Relaxed structures: Pm-3m Pd3Sn(100) on Fm-3m TaN(100)

5 cells of Pd3Sn(100) on 9 of TaN(100), with [02-1] along [011]; the film is strained by +4.3% and +4.3% in the plane and −5.0% along its normal. The learned potential PET-MAD placed the film on the substrate, for up to three pairs of terminations. DFT then relaxed up to 6 Å on each side of the interface, with the rest of the substrate held and the rest of the film rigid, and the same atoms of each slab alone.

The strained slab of Pm-3m Pd3Sn(100) alone (45 Pd and 15 Sn atoms), relaxed in r2SCAN+rVV10:
60
Lattice="9.3095 0 0 0 9.3095 0 0 0 22.4" pbc="T T F"
Pd 1.751 0.127 6.584
Pd 8.266 1.058 6.58
Pd 5.475 1.989 6.58
Pd 2.679 2.921 6.581
Pd 9.198 3.853 6.582
Pd 6.404 4.784 6.583
Pd 3.615 5.713 6.581
Pd 0.818 6.646 6.581
Pd 7.335 7.576 6.58
Pd 4.542 8.508 6.581
Sn 6.404 0.127 8.268
Sn 0.817 1.99 8.267
Sn 4.543 3.849 8.267
Sn 8.266 5.715 8.268
Sn 2.682 7.574 8.268
Pd 3.614 1.062 8.39
Pd 7.336 2.921 8.389
Pd 1.751 4.785 8.389
Pd 5.474 6.648 8.391
Pd 9.195 8.508 8.39
Pd 1.75 0.13 10.237
Pd 8.266 1.062 10.239
Pd 5.474 1.992 10.239
Pd 2.678 2.922 10.238
Pd 9.197 3.855 10.238
Pd 6.403 4.785 10.237
Pd 3.613 5.713 10.239
Pd 0.82 6.648 10.238
Pd 7.336 7.577 10.24
Pd 4.54 8.509 10.239
Sn 6.404 0.127 12.068
Pd 3.611 1.063 12.108
Sn 0.818 1.989 12.068
Pd 7.335 2.925 12.108
Sn 4.542 3.851 12.068
Pd 1.749 4.787 12.108
Sn 8.266 5.713 12.068
Pd 5.473 6.649 12.108
Sn 2.68 7.575 12.068
Pd 9.197 8.51 12.108
Pd 1.751 0.13 13.988
Pd 8.264 1.062 13.989
Pd 5.475 1.992 13.988
Pd 2.679 2.924 13.989
Pd 9.199 3.854 13.988
Pd 6.403 4.785 13.989
Pd 3.613 5.715 13.988
Pd 0.817 6.647 13.989
Pd 7.337 7.577 13.988
Pd 4.541 8.509 13.989
Sn 6.402 0.126 15.811
Pd 3.617 1.064 15.818
Sn 0.816 1.988 15.811
Pd 7.34 2.926 15.818
Sn 4.54 3.85 15.811
Pd 1.755 4.788 15.818
Sn 8.264 5.712 15.811
Pd 5.479 6.65 15.818
Sn 2.678 7.574 15.811
Pd 9.202 8.512 15.818

The interface (54 N, 45 Pd, 15 Sn and 54 Ta atoms), relaxed in r2SCAN+rVV10:
168
Lattice="9.3095 0 0 0 9.3095 0 0 0 38.4" pbc="T T F"
N 2.826 3.003 7.604
N 5.929 3.003 7.604
N 9.032 3.003 7.604
N 2.826 6.106 7.604
N 5.929 6.106 7.604
N 9.032 6.106 7.604
N 2.826 9.209 7.604
N 5.929 9.209 7.604
N 9.032 9.209 7.604
Ta 1.272 1.448 7.965
Ta 4.376 1.448 7.965
Ta 7.479 1.448 7.965
Ta 1.272 4.551 7.965
Ta 4.376 4.551 7.965
Ta 7.479 4.551 7.965
Ta 1.272 7.654 7.965
Ta 4.376 7.654 7.965
Ta 7.479 7.654 7.965
Ta 2.865 3.025 9.89
Ta 5.969 3.025 9.89
Ta 9.072 3.025 9.89
Ta 2.865 6.128 9.89
Ta 5.969 6.128 9.89
Ta 9.072 6.128 9.89
Ta 2.865 9.231 9.89
Ta 5.969 9.231 9.89
Ta 9.072 9.231 9.89
N 1.314 1.476 10.141
N 4.418 1.476 10.141
N 7.521 1.476 10.141
N 1.314 4.58 10.141
N 4.418 4.58 10.141
N 7.521 4.58 10.141
N 1.314 7.683 10.141
N 4.418 7.683 10.141
N 7.521 7.683 10.141
N 2.802 3.011 12.145
N 5.905 3.011 12.145
N 9.009 3.011 12.145
N 2.802 6.114 12.145
N 5.905 6.114 12.145
N 9.009 6.114 12.145
N 2.802 9.217 12.145
N 5.905 9.217 12.145
N 9.009 9.217 12.145
Ta 1.259 1.462 12.356
Ta 4.362 1.462 12.356
Ta 7.465 1.462 12.356
Ta 1.259 4.565 12.356
Ta 4.362 4.565 12.356
Ta 7.465 4.565 12.356
Ta 1.259 7.668 12.356
Ta 4.362 7.668 12.356
Ta 7.465 7.668 12.356
Ta 3.095 0.166 14.3
Ta 6.221 0.163 14.32
Ta 9.284 0.17 14.325
Ta 3.082 3.301 14.324
Ta 6.205 3.269 14.334
Ta 9.291 3.281 14.334
Ta 3.105 6.343 14.325
Ta 6.215 6.349 14.33
Ta 9.292 6.359 14.328
N 1.53 1.727 14.578
N 4.636 1.723 14.573
N 1.536 7.907 14.564
N 4.66 7.906 14.555
N 7.739 1.723 14.674
N 1.52 4.817 14.673
N 4.65 4.805 14.671
N 7.743 4.805 14.689
N 7.744 7.902 14.658
N 3.024 0.032 16.511
N 6.122 0.089 16.604
N 9.251 0.143 16.607
N 3.06 3.198 16.624
N 2.992 6.329 16.597
N 6.132 3.175 16.686
N 9.302 3.21 16.689
N 6.097 6.337 16.66
N 9.225 6.366 16.652
Ta 1.583 1.61 16.783
Ta 4.565 1.559 16.775
Ta 4.504 7.843 16.752
Ta 1.428 7.905 16.776
Ta 7.73 1.658 16.905
Ta 4.56 4.739 16.897
Ta 1.487 4.795 16.9
Ta 7.686 4.796 16.935
Ta 7.649 7.914 16.888
Ta 3.045 0.215 18.779
N 4.644 7.914 18.825
Ta 9.215 0.084 18.873
Ta 6.239 0.204 18.861
N 1.489 1.717 18.905
N 4.625 1.733 18.876
Ta 9.193 3.17 18.902
Ta 3.019 3.328 18.88
Ta 6.106 3.36 18.889
Ta 0.056 6.254 18.887
Ta 3.156 6.292 18.867
Ta 6.298 6.41 18.885
N 1.547 7.886 18.868
N 7.672 1.737 19.22
N 1.498 4.759 19.222
N 7.753 4.789 19.249
N 4.675 4.86 19.218
N 7.788 7.869 19.199
Pd 6.669 2.15 21.37
Pd 1.072 3.718 21.394
Pd 5.109 5.882 21.381
Pd 8.841 7.429 21.387
Pd 3.095 0.134 21.599
Sn 0.389 0.97 21.661
Sn 3.932 2.845 21.657
Sn 7.754 4.793 21.718
Sn 2.261 6.746 21.658
Sn 5.799 8.598 21.652
Pd 7.747 0.132 23.325
Pd 3.096 4.793 23.329
Pd 8.682 2.871 23.388
Pd 5.835 3.853 23.378
Pd 0.361 5.731 23.388
Pd 6.815 6.708 23.383
Pd 4.984 1.095 23.467
Pd 2.137 2.018 23.477
Pd 4.055 7.558 23.488
Pd 1.214 8.49 23.488
Pd 3.103 0.14 25.282
Pd 6.848 2.005 25.267
Pd 1.226 3.889 25.265
Sn 7.75 4.789 25.312
Pd 4.973 5.684 25.267
Pd 8.649 7.571 25.268
Sn 0.274 1.058 25.364
Sn 4.018 2.953 25.361
Sn 2.172 6.625 25.366
Sn 5.914 8.523 25.362
Pd 7.749 0.133 27.172
Pd 4.959 1.068 27.172
Pd 2.164 1.995 27.172
Pd 8.683 2.93 27.172
Pd 5.887 3.857 27.172
Pd 3.097 4.792 27.172
Pd 0.302 5.719 27.172
Pd 6.821 6.654 27.172
Pd 4.026 7.581 27.172
Pd 1.236 8.516 27.172
Pd 3.1 0.134 29.006
Pd 6.824 1.996 29.006
Pd 1.239 3.858 29.006
Pd 4.962 5.72 29.006
Pd 8.686 7.582 29.006
Sn 0.301 1.061 29.102
Sn 4.025 2.922 29.102
Sn 7.748 4.784 29.102
Sn 2.163 6.646 29.102
Sn 5.886 8.508 29.102
Pd 7.749 0.13 30.803
Pd 4.965 1.062 30.803
Pd 2.164 1.992 30.803
Pd 8.689 2.924 30.803
Pd 5.888 3.854 30.803
Pd 3.103 4.786 30.803
Pd 0.302 5.716 30.803
Pd 6.827 6.648 30.803
Pd 4.026 7.577 30.803
Pd 1.241 8.51 30.803

The strained slab of Pm-3m Pd3Sn(100) alone (45 Pd and 15 Sn atoms), relaxed in r2SCAN+rVV10:
60
Lattice="9.3095 0 0 0 9.3095 0 0 0 22.4" pbc="T T F"
Pd 6.61 1.81 6.566
Pd 1.024 3.672 6.566
Pd 4.748 5.534 6.566
Pd 8.472 7.396 6.566
Pd 2.886 9.258 6.566
Sn 0.091 0.878 6.651
Sn 3.815 2.74 6.651
Sn 7.539 4.602 6.651
Sn 1.953 6.464 6.651
Sn 5.677 8.326 6.651
Pd 4.748 0.879 8.426
Pd 1.953 1.809 8.426
Pd 8.472 2.741 8.426
Pd 5.677 3.671 8.426
Pd 2.886 4.603 8.426
Pd 0.092 5.533 8.426
Pd 6.61 6.465 8.426
Pd 3.815 7.395 8.426
Pd 1.024 8.326 8.426
Pd 7.539 9.257 8.426
Pd 6.61 1.81 10.264
Pd 1.024 3.672 10.264
Pd 4.748 5.534 10.264
Pd 8.472 7.395 10.264
Pd 2.886 9.257 10.264
Sn 0.09 0.878 10.378
Sn 3.814 2.74 10.378
Sn 7.538 4.602 10.378
Sn 1.952 6.464 10.378
Sn 5.676 8.326 10.378
Pd 4.748 0.881 12.18
Pd 1.952 1.808 12.18
Pd 8.471 2.743 12.18
Pd 5.676 3.67 12.18
Pd 2.886 4.605 12.18
Pd 0.09 5.532 12.18
Pd 6.609 6.467 12.18
Pd 3.814 7.394 12.18
Pd 1.024 8.329 12.18
Pd 7.538 9.255 12.18
Pd 6.613 1.809 14.014
Pd 1.027 3.671 14.014
Pd 4.751 5.533 14.014
Pd 8.474 7.395 14.014
Pd 2.889 9.257 14.014
Sn 0.089 0.874 14.11
Sn 3.813 2.735 14.11
Sn 7.537 4.597 14.11
Sn 1.951 6.459 14.11
Sn 5.675 8.321 14.11
Pd 4.753 0.875 15.811
Pd 1.952 1.805 15.811
Pd 8.477 2.737 15.811
Pd 5.676 3.667 15.811
Pd 2.891 4.599 15.811
Pd 0.09 5.529 15.811
Pd 6.615 6.461 15.811
Pd 3.814 7.39 15.811
Pd 1.03 8.323 15.811
Pd 7.538 9.252 15.811
